Relaxed structures: Pm-3m K3OI(110) on R-3 ZnPdF6(01-12)

2 cells of K3OI(110) on 3 of ZnPdF6(01-12), with [001] along [01-1-1]; the film is strained by +1.7% and −1.9% in the plane and +0.4% along its normal. The learned potential PET-MAD placed the film on the substrate, for up to three pairs of terminations. DFT then relaxed up to 6 Å on each side of the interface, with the rest of the substrate held and the rest of the film rigid, and the same atoms of each slab alone.

The interface (108 F, 10 I, 30 K, 10 O, 18 Pd and 18 Zn atoms), relaxed in r2SCAN+rVV10:
194
Lattice="0 5.3466 0 -14.5931 0 0 0 0 56" pbc="T T F"
F -13.895 2.516 7.572
F -9.03 2.516 7.572
F -4.166 2.516 7.572
F -10.612 0.674 8.715
F -5.747 0.674 8.715
F -0.883 0.674 8.715
F -11.285 3.334 8.727
F -6.421 3.334 8.727
F -1.557 3.334 8.727
Pd -9.742 2.309 9.276
Pd -4.878 2.309 9.276
Pd -0.013 2.309 9.276
Zn -12.092 4.956 9.469
Zn -7.228 4.956 9.469
Zn -2.364 4.956 9.469
F -13.062 1.282 9.801
F -8.198 1.282 9.801
F -3.334 1.282 9.801
F -13.761 3.961 9.813
F -8.896 3.961 9.813
F -4.032 3.961 9.813
F -10.482 2.07 11.089
F -5.618 2.07 11.089
F -0.754 2.07 11.089
F -11.341 4.756 11.261
F -6.476 4.756 11.261
F -1.612 4.756 11.261
F -13.7 0.148 12.375
F -8.836 0.148 12.375
F -3.971 0.148 12.375
F -12.963 2.868 12.401
F -8.098 2.868 12.401
F -3.234 2.868 12.401
Zn -9.741 1.846 12.939
Zn -4.877 1.846 12.939
Zn -0.013 1.846 12.939
Pd -12.157 4.516 12.982
Pd -7.293 4.516 12.982
Pd -2.428 4.516 12.982
F -11.365 0.827 13.531
F -6.501 0.827 13.531
F -1.636 0.827 13.531
F -10.598 3.555 13.547
F -5.733 3.555 13.547
F -0.869 3.555 13.547
F -12.928 4.279 14.72
F -8.064 4.279 14.72
F -3.2 4.279 14.72
F -13.826 1.618 14.812
F -8.961 1.618 14.812
F -4.097 1.618 14.812
F -11.292 2.342 15.985
F -6.428 2.342 15.985
F -1.563 2.342 15.985
F -10.525 5.07 16.001
F -5.66 5.07 16.001
F -0.796 5.07 16.001
Pd -9.729 1.382 16.558
Pd -4.864 1.382 16.558
Pd 0 1.382 16.558
Zn -12.161 4.055 16.558
Zn -7.296 4.055 16.558
Zn -2.432 4.055 16.558
F -13.03 0.421 17.131
F -8.166 0.421 17.131
F -3.301 0.421 17.131
F -13.797 3.04 17.116
F -8.933 3.04 17.116
F -4.069 3.04 17.116
F -10.496 1.145 18.304
F -5.632 1.145 18.304
F -0.767 1.145 18.304
F -11.394 3.83 18.396
F -6.529 3.83 18.396
F -1.665 3.83 18.396
F -12.957 1.936 19.585
F -8.092 1.936 19.585
F -3.228 1.936 19.585
F -13.724 4.555 19.569
F -8.86 4.555 19.569
F -3.995 4.555 19.569
Zn -9.729 0.921 20.143
Zn -4.864 0.921 20.143
Zn 0 0.921 20.143
Pd -12.161 3.594 20.143
Pd -7.296 3.594 20.143
Pd -2.432 3.594 20.143
F -10.598 2.634 20.716
F -5.733 2.634 20.716
F -0.869 2.634 20.716
F -11.365 5.253 20.7
F -6.501 5.253 20.7
F -1.636 5.253 20.7
F -12.928 3.358 21.889
F -8.064 3.358 21.889
F -3.2 3.358 21.889
F -13.826 0.697 21.981
F -8.961 0.697 21.981
F -4.097 0.697 21.981
F -11.292 1.421 23.154
F -6.428 1.421 23.154
F -1.563 1.421 23.154
F -10.525 4.149 23.17
F -5.66 4.149 23.17
F -0.796 4.149 23.17
Pd -14.589 0.455 23.71
Pd -9.726 0.454 23.719
Pd -4.866 0.461 23.703
Zn -12.136 3.121 23.779
Zn -7.273 3.126 23.778
Zn -2.403 3.122 23.788
F -13.769 2.091 24.311
F -8.902 2.095 24.313
F -4.046 2.102 24.3
F -13.043 4.818 24.33
F -8.191 4.816 24.34
F -3.333 4.813 24.335
F -0.825 0.208 25.42
F -5.709 0.262 25.404
F -10.494 0.171 25.457
F -11.34 2.753 25.635
F -1.554 2.848 25.638
F -6.51 3.065 25.666
F -3.801 3.506 26.811
F -2.987 0.762 26.877
F -7.906 1.011 26.904
F -13.582 3.634 26.9
Zn -4.689 5.183 26.976
Zn -14.58 5.263 27.12
Zn -9.545 0.058 27.16
F -12.869 0.865 27.178
Pd -2.214 2.518 27.437
F -8.549 3.756 27.394
Pd -6.934 2.65 27.524
Pd -11.961 2.652 27.464
F -5.319 1.53 27.763
F -10.994 4.35 27.955
F -0.624 1.484 28.103
F -10.395 1.56 28.118
F -1.29 4.189 28.153
F -5.898 4.285 28.27
F -2.87 2.254 29.213
F -7.295 2.186 29.345
F -12.605 2.69 29.28
K -12.237 0.184 29.905
K -4.997 0.882 30.173
K -0.38 2.799 30.405
K -7.055 3.536 31.455
O -14.071 0.69 31.822
O -6.656 0.823 32.204
I -10.489 3.457 32.205
I -3.414 3.48 32.257
K -1.38 0.699 33.478
K -12.317 0.8 33.62
K -8.737 0.808 33.614
K -4.957 0.803 33.925
K -10.445 3.471 35.592
K -3.056 3.451 35.625
O -10.439 0.798 35.712
O -3.082 0.778 35.732
I -14.071 3.459 35.808
I -6.778 3.467 35.824
K -12.243 0.787 37.514
K -8.595 0.79 37.514
K -4.946 0.787 37.514
K -1.298 0.79 37.514
O -14.065 0.79 39.378
O -6.769 0.79 39.378
K -14.079 3.465 39.381
I -10.426 3.462 39.381
K -6.782 3.465 39.381
I -3.13 3.462 39.381
K -12.243 0.79 41.246
K -8.594 0.787 41.246
K -4.947 0.79 41.246
K -1.298 0.787 41.246
O -10.417 0.79 43.109
O -3.12 0.79 43.109
I -14.074 3.462 43.113
K -10.43 3.465 43.113
I -6.778 3.462 43.113
K -3.134 3.465 43.113
K -12.344 0.785 44.836
K -5.047 0.785 44.836
K -8.746 0.79 45.146
K -1.449 0.79 45.146
O -14.024 0.787 46.784
O -6.727 0.787 46.784
K -14.397 3.465 46.832
I -10.674 3.463 46.798
K -7.1 3.465 46.832
I -3.377 3.463 46.798
K -12.267 0.787 48.403
K -4.971 0.787 48.403

The strained slab of Pm-3m K3OI(110) alone (10 I, 30 K and 10 O atoms), relaxed in r2SCAN+rVV10:
50
Lattice="0 5.3466 0 -14.5931 0 0 0 0 32" pbc="T T F"
K -12.181 0.792 7.019
K -4.881 0.791 7.021
O -13.951 0.791 8.595
O -6.652 0.792 8.595
K -14.31 3.466 8.566
I -10.592 3.465 8.577
K -7.012 3.466 8.568
I -3.295 3.465 8.581
K -8.689 0.791 10.232
K -1.392 0.793 10.234
K -12.311 0.788 10.568
K -5.013 0.792 10.568
O -10.356 0.79 12.265
O -3.06 0.792 12.266
I -14.055 3.463 12.283
K -10.365 3.464 12.279
I -6.758 3.465 12.284
K -3.07 3.465 12.279
K -12.182 0.788 14.133
K -8.535 0.791 14.133
K -4.886 0.788 14.133
K -1.238 0.791 14.133
O -14.005 0.791 15.997
O -6.709 0.791 15.997
K -14.018 3.466 16
I -10.366 3.463 16
K -6.722 3.466 16
I -3.069 3.463 16
K -12.183 0.791 17.865
K -8.534 0.788 17.865
K -4.887 0.791 17.865
K -1.238 0.788 17.865
O -10.357 0.791 19.729
O -3.06 0.791 19.729
I -14.014 3.463 19.732
K -10.37 3.466 19.732
I -6.718 3.463 19.732
K -3.074 3.466 19.732
K -12.284 0.786 21.455
K -4.987 0.786 21.455
K -8.686 0.791 21.765
K -1.389 0.791 21.765
O -13.963 0.788 23.403
O -6.667 0.788 23.403
I -10.613 3.463 23.417
I -3.317 3.463 23.417
K -14.337 3.466 23.451
K -7.04 3.466 23.451
K -12.207 0.788 25.022
K -4.91 0.788 25.022
